Relaxed structures: P63/mmc SrAgP(0001) on I4/mmm Sr4As2O(101)

8 cells of SrAgP(0001) on 3 of Sr4As2O(101), with [4-510] along [1-3-1]; the film is strained by −3.2% and −4.6% in the plane and +3.2% along its normal. The learned potential PET-MAD placed the film on the substrate, for up to three pairs of terminations. DFT then relaxed up to 6 Å on each side of the interface, with the rest of the substrate held and the rest of the film rigid, and the same atoms of each slab alone.

The interface (48 Ag, 30 As, 15 O, 48 P and 108 Sr atoms), relaxed in r2SCAN+rVV10:
249
Lattice="-7.2583 -8.5025 0 7.2583 -8.5025 0 0 0 61.44" pbc="T T F"
Sr -4.855 -7.41 6.632
Sr -0.016 -7.41 6.632
Sr 4.822 -7.41 6.632
As -2.419 -13.131 7.336
As 2.42 -13.131 7.336
Sr -4.838 -11.178 7.342
Sr 0.001 -11.178 7.342
Sr 4.84 -11.178 7.342
As 0.001 -4.629 7.336
As -2.431 -8.751 8.115
As 2.408 -8.751 8.115
As -0.012 -0.249 8.115
Sr -0.003 -14.252 9.273
Sr -2.422 -5.749 9.273
Sr 2.417 -5.749 9.273
O -0.001 -11.417 9.836
O -2.421 -2.914 9.836
O 2.418 -2.914 9.836
Sr -2.42 -11.475 9.895
Sr 2.418 -11.475 9.895
Sr -0.001 -2.972 9.895
Sr -4.842 -8.875 10.657
Sr -0.003 -8.875 10.657
Sr 4.836 -8.875 10.657
As -4.839 -5.807 11.585
As 0 -5.807 11.585
As 4.839 -5.807 11.585
Sr 0 -12.186 12.215
Sr -2.419 -3.683 12.215
Sr 2.419 -3.683 12.215
As -2.419 -10.063 12.845
As 2.419 -10.063 12.845
As 0 -1.56 12.845
Sr 0 -15.582 13.731
Sr -2.419 -7.08 13.731
Sr 2.419 -7.08 13.731
Sr -2.419 -12.874 14.535
O 0 -12.874 14.535
Sr 2.419 -12.874 14.535
O -2.419 -4.372 14.535
Sr 0 -4.372 14.535
O 2.419 -4.372 14.535
Sr -4.839 -10.167 15.338
Sr 0 -10.167 15.338
Sr 4.839 -10.167 15.338
As -4.839 -7.184 16.224
As 0 -7.184 16.224
As 4.839 -7.184 16.224
Sr 0 -13.563 16.854
Sr -2.419 -5.06 16.854
Sr 2.419 -5.06 16.854
As -2.419 -11.44 17.484
As 2.419 -11.44 17.484
As 0 -2.937 17.484
Sr 0 -16.959 18.37
Sr -2.419 -8.456 18.37
Sr 2.419 -8.456 18.37
O 0 -14.251 19.173
Sr -4.839 -5.749 19.173
O -2.419 -5.749 19.173
Sr 0 -5.749 19.173
O 2.419 -5.749 19.173
Sr 4.839 -5.749 19.173
Sr 0 -11.544 19.977
Sr -2.419 -3.041 19.977
Sr 2.419 -3.041 19.977
As -4.839 -8.56 20.863
As 0 -8.56 20.863
As 4.839 -8.56 20.863
Sr 0 -14.94 21.493
Sr -2.419 -6.437 21.493
Sr 2.419 -6.437 21.493
As -2.419 -12.816 22.123
As 2.419 -12.816 22.123
As 0 -4.314 22.123
Sr -2.419 -9.833 23.009
Sr 2.419 -9.833 23.009
Sr 0 -1.331 23.009
O 0.026 -15.575 23.849
Sr -4.789 -7.112 23.798
Sr -0.03 -7.126 23.762
Sr 4.824 -7.178 23.912
O -2.417 -7 23.897
O 2.397 -7.034 23.864
Sr -0.064 -13 24.404
Sr -2.307 -4.474 24.607
Sr 2.446 -4.42 24.587
As -0.006 -9.958 25.114
As 4.858 -9.972 25.364
As -4.718 -9.946 25.532
Sr 0.349 -16.224 26.218
Sr 2.074 -7.596 26.238
Sr -2.449 -7.671 26.385
As 4.792 -5.622 26.702
Sr 2.259 -11.003 26.817
As -0.065 -5.569 26.83
As 2.419 -14.067 26.887
Sr -1.968 -11.069 27.215
Sr 0.086 -2.538 27.49
Sr 4.759 -8.347 27.984
O 2.297 -9.009 28.157
O -0.237 -0.326 28.203
O -1.962 -8.98 28.303
Sr -0.14 -7.872 29.316
Sr 3.207 -5.213 29.568
Sr -3.806 -9.292 29.703
Sr 0.132 -15.634 29.764
Sr -3.654 -5.202 29.759
Sr 3.078 -9.706 30.21
P 4.682 -7.376 31.151
P -2.66 -11.608 31.324
Ag 5.932 -9.53 31.529
Ag -1.42 -13.664 31.584
P -2.462 -7.355 31.631
Ag -1.219 -5.215 31.615
Ag 2.124 -3.029 31.574
Ag -1.333 -9.606 31.689
Ag 2.26 -7.336 31.822
P -2.568 -3.147 31.764
P -6.189 -9.392 31.936
Ag -4.889 -7.307 31.874
P 1.011 -13.785 32.026
Ag 2.164 -11.719 31.999
P 1.136 -5.216 31.974
P 1.04 -9.471 32.202
Sr -0.149 -3.083 33.847
Sr -0.184 -15.876 33.901
Sr -0.216 -11.641 33.944
Sr -3.761 -9.513 33.885
Sr -0.179 -7.323 33.91
Sr -3.705 -5.241 33.943
Sr 3.484 -5.17 33.882
Sr 3.522 -9.504 33.97
P -1.369 -13.733 36.031
Ag 1.063 -13.733 36.031
Ag -2.567 -11.607 36.031
P 2.26 -11.607 36.031
Ag -6.196 -9.482 36.031
P -1.369 -9.482 36.031
Ag 1.063 -9.482 36.031
P 5.889 -9.482 36.031
P -4.998 -7.356 36.031
Ag -2.567 -7.356 36.031
P 2.26 -7.356 36.031
Ag 4.692 -7.356 36.031
P -1.369 -5.231 36.031
Ag 1.063 -5.231 36.031
Ag -2.567 -3.105 36.031
P 2.26 -3.105 36.031
Sr -0.149 -15.86 38.161
Sr -0.149 -11.609 38.161
Sr -3.778 -9.483 38.161
Sr 3.481 -9.483 38.161
Sr -0.149 -7.357 38.161
Sr -3.778 -5.232 38.161
Sr 3.48 -5.232 38.161
Sr -0.149 -3.106 38.161
Ag -1.36 -13.734 40.289
P 1.073 -13.733 40.291
P -2.556 -11.608 40.291
Ag 2.269 -11.608 40.289
P -6.185 -9.482 40.291
Ag -1.36 -9.482 40.289
P 1.073 -9.482 40.291
Ag 5.898 -9.482 40.289
Ag -4.989 -7.357 40.289
P -2.556 -7.356 40.291
Ag 2.269 -7.357 40.289
P 4.702 -7.356 40.291
Ag -1.36 -5.231 40.289
P 1.073 -5.231 40.291
P -2.556 -3.105 40.291
Ag 2.269 -3.106 40.289
Sr -0.148 -15.859 42.419
Sr -0.148 -11.607 42.419
Sr -3.777 -9.482 42.419
Sr 3.481 -9.482 42.419
Sr -0.148 -7.356 42.419
Sr -3.777 -5.23 42.419
Sr 3.481 -5.23 42.419
Sr -0.148 -3.105 42.419
P -1.369 -13.733 44.55
Ag 1.063 -13.733 44.55
Ag -2.567 -11.607 44.55
P 2.26 -11.607 44.55
Ag -6.196 -9.482 44.55
P -1.369 -9.482 44.55
Ag 1.063 -9.482 44.55
P 5.889 -9.482 44.55
P -4.998 -7.356 44.55
Ag -2.567 -7.356 44.55
P 2.26 -7.356 44.55
Ag 4.692 -7.356 44.55
P -1.369 -5.231 44.55
Ag 1.063 -5.231 44.55
Ag -2.567 -3.105 44.55
P 2.26 -3.105 44.55
Sr -0.149 -15.86 46.68
Sr -0.149 -11.609 46.68
Sr -3.778 -9.483 46.68
Sr 3.481 -9.483 46.68
Sr -0.149 -7.357 46.68
Sr -3.778 -5.232 46.68
Sr 3.48 -5.232 46.68
Sr -0.149 -3.106 46.68
Ag -1.36 -13.734 48.808
P 1.073 -13.733 48.809
P -2.556 -11.608 48.809
Ag 2.269 -11.608 48.808
P -6.185 -9.482 48.809
Ag -1.36 -9.482 48.808
P 1.073 -9.482 48.809
Ag 5.898 -9.482 48.808
Ag -4.989 -7.357 48.808
P -2.556 -7.356 48.809
Ag 2.269 -7.357 48.808
P 4.702 -7.356 48.809
Ag -1.36 -5.231 48.808
P 1.073 -5.231 48.809
P -2.556 -3.105 48.809
Ag 2.269 -3.106 48.808
Sr -0.202 -15.86 50.923
Sr -0.202 -11.608 50.923
Sr -3.72 -9.483 50.938
Sr 3.538 -9.483 50.938
Sr -0.202 -7.357 50.923
Sr -3.72 -5.232 50.938
Sr 3.538 -5.232 50.938
Sr -0.202 -3.106 50.923
P 2.253 -11.606 52.733
P -5.005 -7.355 52.733
P 2.253 -7.355 52.733
P 2.253 -3.103 52.733
Ag 1.149 -13.732 53.005
Ag -6.109 -9.481 53.005
Ag 1.149 -9.481 53.005
Ag 1.149 -5.23 53.005
P -1.368 -13.737 53.243
P -1.368 -9.485 53.243
P 5.89 -9.485 53.243
P -1.368 -5.234 53.243
Ag -2.674 -11.613 53.31
Ag 4.584 -11.613 53.31
Ag -2.674 -7.362 53.31
Ag 4.584 -7.362 53.31
Sr 0.008 -15.858 54.831
Sr 0.008 -11.607 54.831
Sr 0.008 -7.356 54.831
Sr 0.008 -3.105 54.831

The strained slab of P63/mmc SrAgP(0001) alone (48 Ag, 48 P and 48 Sr atoms), relaxed in r2SCAN+rVV10:
144
Lattice="-7.2583 -8.5025 0 7.2583 -8.5025 0 0 0 38.4" pbc="T T F"
Sr -3.96 -9.485 6.731
Sr 3.298 -9.485 6.731
Sr -3.96 -5.233 6.731
Sr 3.299 -5.234 6.731
Ag -1.26 -13.736 8.313
P -2.563 -11.611 8.297
Ag -1.26 -9.486 8.312
Ag 5.998 -9.486 8.312
P -2.563 -7.359 8.297
P 4.695 -7.359 8.296
Ag -1.26 -5.234 8.312
P -2.563 -3.108 8.296
Ag 2.198 -11.61 8.619
Ag -5.061 -7.359 8.618
Ag 2.198 -7.359 8.618
Ag 2.197 -3.108 8.618
P 1.084 -13.736 8.886
P -6.175 -9.485 8.886
P 1.084 -9.485 8.887
P 1.084 -5.234 8.886
Sr -0.208 -15.862 10.642
Sr -0.208 -11.61 10.642
Sr -0.208 -7.359 10.642
Sr -0.208 -3.108 10.642
Sr -3.72 -9.485 10.67
Sr 3.538 -9.485 10.67
Sr -3.72 -5.234 10.67
Sr 3.538 -5.233 10.67
P -1.37 -13.735 12.813
Ag 1.061 -13.735 12.813
Ag -2.568 -11.61 12.813
P 2.259 -11.61 12.813
Ag -6.197 -9.484 12.813
P -1.37 -9.484 12.813
Ag 1.061 -9.484 12.813
P 5.888 -9.484 12.813
P -5 -7.359 12.813
Ag -2.568 -7.358 12.813
P 2.259 -7.359 12.813
Ag 4.69 -7.359 12.813
P -1.37 -5.233 12.813
Ag 1.061 -5.233 12.813
Ag -2.568 -3.107 12.813
P 2.259 -3.107 12.813
Sr -0.15 -15.862 14.943
Sr -0.15 -11.611 14.943
Sr -3.779 -9.486 14.943
Sr 3.479 -9.486 14.943
Sr -0.15 -7.36 14.943
Sr -3.779 -5.234 14.943
Sr 3.479 -5.234 14.943
Sr -0.15 -3.109 14.943
Ag -1.362 -13.736 17.071
P 1.072 -13.736 17.072
P -2.557 -11.61 17.072
Ag 2.267 -11.61 17.071
P -6.186 -9.484 17.072
Ag -1.362 -9.485 17.071
P 1.072 -9.484 17.072
Ag 5.896 -9.485 17.071
Ag -4.991 -7.359 17.071
P -2.557 -7.359 17.072
Ag 2.267 -7.359 17.071
P 4.701 -7.359 17.072
Ag -1.362 -5.234 17.071
P 1.072 -5.233 17.072
P -2.557 -3.107 17.072
Ag 2.267 -3.108 17.071
Sr -0.15 -15.861 19.201
Sr -0.15 -11.61 19.201
Sr -3.779 -9.484 19.201
Sr 3.479 -9.484 19.201
Sr -0.15 -7.359 19.201
Sr -3.779 -5.233 19.201
Sr 3.479 -5.233 19.201
Sr -0.15 -3.107 19.201
P -1.37 -13.735 21.331
Ag 1.061 -13.735 21.332
Ag -2.568 -11.61 21.332
P 2.259 -11.61 21.331
Ag -6.197 -9.484 21.332
P -1.37 -9.484 21.331
Ag 1.061 -9.484 21.332
P 5.888 -9.484 21.331
P -5 -7.359 21.331
Ag -2.568 -7.358 21.332
P 2.259 -7.359 21.331
Ag 4.69 -7.359 21.332
P -1.37 -5.233 21.331
Ag 1.061 -5.233 21.332
Ag -2.568 -3.107 21.332
P 2.259 -3.107 21.331
Sr -0.15 -15.862 23.462
Sr -0.15 -11.611 23.462
Sr -3.779 -9.486 23.462
Sr 3.479 -9.486 23.462
Sr -0.15 -7.36 23.462
Sr -3.779 -5.234 23.462
Sr 3.479 -5.234 23.462
Sr -0.15 -3.109 23.462
Ag -1.362 -13.736 25.59
P 1.072 -13.736 25.591
P -2.557 -11.61 25.591
Ag 2.267 -11.61 25.59
P -6.186 -9.484 25.591
Ag -1.362 -9.485 25.59
P 1.072 -9.484 25.591
Ag 5.896 -9.485 25.59
Ag -4.991 -7.359 25.59
P -2.557 -7.359 25.591
Ag 2.267 -7.359 25.59
P 4.701 -7.359 25.591
Ag -1.362 -5.234 25.59
P 1.072 -5.233 25.591
P -2.557 -3.107 25.591
Ag 2.267 -3.108 25.59
Sr -0.204 -15.862 27.705
Sr -0.204 -11.611 27.705
Sr -3.721 -9.485 27.719
Sr 3.537 -9.485 27.719
Sr -0.204 -7.36 27.705
Sr -3.721 -5.234 27.719
Sr 3.537 -5.234 27.719
Sr -0.204 -3.108 27.705
P 2.252 -11.608 29.515
P -5.007 -7.357 29.515
P 2.252 -7.357 29.515
P 2.252 -3.106 29.515
Ag 1.147 -13.735 29.787
Ag -6.111 -9.483 29.787
Ag 1.147 -9.483 29.787
Ag 1.147 -5.232 29.787
P -1.369 -13.739 30.024
P -1.369 -9.488 30.024
P 5.889 -9.488 30.024
P -1.369 -5.236 30.024
Ag -2.675 -11.615 30.092
Ag 4.583 -11.615 30.092
Ag -2.675 -7.364 30.092
Ag 4.583 -7.364 30.092
Sr 0.006 -15.861 31.613
Sr 0.006 -11.61 31.613
Sr 0.006 -7.358 31.613
Sr 0.006 -3.107 31.613

The interface (48 Ag, 30 As, 15 O, 48 P and 108 Sr atoms), relaxed in r2SCAN+rVV10:
249
Lattice="-7.2583 -8.5025 0 7.2583 -8.5025 0 0 0 61.44" pbc="T T F"
Sr -2.425 -10.311 6.52
Sr 2.414 -10.311 6.52
Sr -0.005 -1.808 6.52
O -4.843 -9.693 6.702
O -0.004 -9.693 6.702
O 4.834 -9.693 6.702
Sr -4.844 -7.552 7.783
Sr -0.005 -7.552 7.783
Sr 4.833 -7.552 7.783
As -2.42 -12.968 8.408
As 2.419 -12.968 8.408
As 0 -4.466 8.408
Sr -4.84 -10.999 8.778
Sr -0.001 -10.999 8.778
Sr 4.838 -10.999 8.778
As -2.423 -8.685 9.497
As 2.416 -8.685 9.497
As -0.004 -0.183 9.497
Sr 0 -14.178 10.451
Sr -2.419 -5.675 10.451
Sr 2.42 -5.675 10.451
Sr -2.42 -11.445 11.202
O 0 -11.411 11.207
Sr 2.419 -11.445 11.202
O -2.419 -2.908 11.207
Sr -0.001 -2.942 11.202
O 2.42 -2.908 11.207
Sr -4.839 -8.79 11.988
Sr 0 -8.79 11.988
Sr 4.839 -8.79 11.988
As -4.839 -5.807 12.874
As 0 -5.807 12.874
As 4.839 -5.807 12.874
Sr 0 -12.186 13.504
Sr -2.419 -3.683 13.504
Sr 2.419 -3.683 13.504
As -2.419 -10.063 14.134
As 2.419 -10.063 14.134
As 0 -1.56 14.134
Sr 0 -15.582 15.02
Sr -2.419 -7.08 15.02
Sr 2.419 -7.08 15.02
Sr -2.419 -12.874 15.824
O 0 -12.874 15.824
Sr 2.419 -12.874 15.824
O -2.419 -4.372 15.824
Sr 0 -4.372 15.824
O 2.419 -4.372 15.824
Sr -4.839 -10.167 16.627
Sr 0 -10.167 16.627
Sr 4.839 -10.167 16.627
As -4.839 -7.184 17.513
As 0 -7.184 17.513
As 4.839 -7.184 17.513
Sr 0 -13.563 18.143
Sr -2.419 -5.06 18.143
Sr 2.419 -5.06 18.143
As -2.419 -11.44 18.773
As 2.419 -11.44 18.773
As 0 -2.937 18.773
Sr 0 -16.959 19.659
Sr -2.419 -8.456 19.659
Sr 2.419 -8.456 19.659
O 0 -14.251 20.462
Sr -4.839 -5.749 20.462
O -2.419 -5.749 20.462
Sr 0 -5.749 20.462
O 2.419 -5.749 20.462
Sr 4.839 -5.749 20.462
Sr 0 -11.544 21.266
Sr -2.419 -3.041 21.266
Sr 2.419 -3.041 21.266
As -4.839 -8.56 22.151
As 0 -8.56 22.151
As 4.839 -8.56 22.151
Sr 0 -14.94 22.782
Sr -2.419 -6.437 22.782
Sr 2.419 -6.437 22.782
As 0.005 -4.243 23.34
As -2.436 -12.794 23.383
As 2.436 -12.785 23.367
Sr -2.341 -9.746 24.167
Sr 2.331 -9.75 24.302
Sr 0 -1.251 24.432
Sr -0.007 -7.008 24.958
O -2.393 -7.268 25.085
Sr -4.8 -7.177 25.139
O 2.365 -7.248 25.139
Sr 4.8 -7.243 25.148
O 0.021 -15.65 25.161
Sr 0.099 -12.945 25.636
Sr 2.322 -4.389 25.778
Sr -2.477 -4.172 25.846
As -0.054 -9.912 26.538
As -4.898 -9.802 27.03
As 5.048 -9.844 27.017
Sr -2.122 -7.543 27.426
Sr 0.039 -15.98 27.63
Sr 2.016 -7.778 27.605
As 4.804 -5.634 27.637
As -0.054 -5.348 27.704
As 2.444 -14.033 27.757
Sr -2.395 -11.186 27.909
Sr 0.164 -2.649 29.003
Sr 0.795 -11.463 29.389
Sr 4.44 -8.672 29.821
Sr -2.979 -4.569 29.857
Sr -3.965 -8.527 29.963
Sr 3.535 -4.938 30.163
P 1.628 -8.833 30.723
P -2.091 -10.936 30.9
Ag -0.816 -8.779 31.113
Ag -0.858 -13.056 31.658
Ag 2.884 -10.772 31.694
P -1.874 -2.39 31.714
Ag 6.637 -8.713 31.792
Ag -0.654 -4.614 31.785
Ag -4.453 -10.959 31.855
P -2.02 -6.732 31.857
Ag 2.568 -6.978 31.962
Ag -4.522 -6.481 32.014
P 1.589 -12.86 32.112
P 5.187 -6.684 32.09
P -5.566 -8.782 32.312
P 1.67 -4.597 32.419
Sr 0.376 -15.088 34.032
Sr 0.391 -10.878 33.961
Sr 4.157 -8.808 34.048
Sr -3.162 -8.736 34.024
Sr -3.167 -4.462 33.98
Sr 0.414 -2.412 34.047
Sr -3.192 -13.112 34.096
Sr 0.299 -6.663 34.055
P -0.798 -13.025 36.148
Ag 1.634 -13.025 36.148
P -4.427 -10.899 36.148
Ag -1.996 -10.899 36.148
P 2.831 -10.899 36.148
Ag -5.625 -8.774 36.148
P -0.798 -8.774 36.148
Ag 1.634 -8.774 36.148
P 6.46 -8.774 36.148
P -4.427 -6.648 36.148
Ag -1.996 -6.648 36.148
P 2.831 -6.648 36.148
Ag 5.263 -6.648 36.148
P -0.798 -4.522 36.148
Ag 1.633 -4.522 36.148
Ag -1.996 -2.397 36.148
Sr 0.422 -15.152 38.279
Sr -3.207 -13.026 38.279
Sr 0.422 -10.901 38.279
Sr -3.207 -8.775 38.279
Sr 4.052 -8.775 38.279
Sr 0.422 -6.649 38.279
Sr -3.207 -4.524 38.279
Sr 0.422 -2.398 38.279
Ag -0.789 -13.026 40.407
P 1.644 -13.025 40.408
Ag -4.418 -10.9 40.407
P -1.985 -10.9 40.408
Ag 2.84 -10.9 40.407
P -5.614 -8.774 40.408
Ag -0.789 -8.774 40.407
P 1.644 -8.774 40.408
Ag 6.469 -8.774 40.407
Ag -4.418 -6.649 40.407
P -1.985 -6.648 40.408
Ag 2.84 -6.649 40.407
P 5.273 -6.648 40.408
Ag -0.789 -4.523 40.407
P 1.644 -4.523 40.408
P -1.985 -2.397 40.408
Sr 0.423 -15.15 42.536
Sr -3.206 -13.025 42.536
Sr 0.423 -10.899 42.536
Sr -3.206 -8.774 42.536
Sr 4.052 -8.774 42.536
Sr 0.423 -6.648 42.536
Sr -3.206 -4.522 42.536
Sr 0.423 -2.397 42.536
P -0.798 -13.025 44.667
Ag 1.634 -13.025 44.667
P -4.427 -10.899 44.667
Ag -1.996 -10.899 44.667
P 2.831 -10.899 44.667
Ag -5.625 -8.774 44.667
P -0.798 -8.774 44.667
Ag 1.634 -8.774 44.667
P 6.46 -8.774 44.667
P -4.427 -6.648 44.667
Ag -1.996 -6.648 44.667
P 2.831 -6.648 44.667
Ag 5.263 -6.648 44.667
P -0.798 -4.522 44.667
Ag 1.633 -4.522 44.667
Ag -1.996 -2.397 44.667
Sr 0.422 -15.152 46.797
Sr -3.207 -13.026 46.797
Sr 0.422 -10.901 46.797
Sr -3.207 -8.775 46.797
Sr 4.052 -8.775 46.797
Sr 0.422 -6.649 46.797
Sr -3.207 -4.524 46.797
Sr 0.422 -2.398 46.797
Ag -0.789 -13.026 48.925
P 1.644 -13.025 48.927
Ag -4.418 -10.9 48.925
P -1.985 -10.9 48.927
Ag 2.84 -10.9 48.925
P -5.614 -8.774 48.927
Ag -0.789 -8.774 48.925
P 1.644 -8.774 48.927
Ag 6.469 -8.774 48.925
Ag -4.418 -6.649 48.925
P -1.985 -6.648 48.927
Ag 2.84 -6.649 48.925
P 5.273 -6.648 48.927
Ag -0.789 -4.523 48.925
P 1.644 -4.523 48.927
P -1.985 -2.397 48.927
Sr 0.369 -15.152 51.041
Sr 0.369 -10.9 51.041
Sr 0.369 -6.649 51.041
Sr 0.369 -2.398 51.041
Sr -3.149 -13.026 51.055
Sr -3.149 -8.775 51.055
Sr 4.109 -8.775 51.055
Sr -3.149 -4.524 51.055
P -4.434 -10.898 52.85
P 2.824 -10.898 52.85
P -4.434 -6.647 52.85
P 2.824 -6.647 52.85
Ag 1.72 -13.024 53.123
Ag -5.538 -8.773 53.123
Ag 1.72 -8.773 53.123
Ag 1.72 -4.522 53.123
P -0.797 -13.028 53.36
Ag -2.103 -10.905 53.427
Ag 5.155 -10.905 53.427
P -0.797 -8.777 53.36
P 6.461 -8.777 53.36
Ag -2.103 -6.654 53.427
Ag 5.155 -6.654 53.427
P -0.797 -4.526 53.36
Sr 0.579 -15.15 54.949
Sr 0.579 -10.899 54.949
Sr 0.579 -6.648 54.949
Sr 0.579 -2.397 54.949
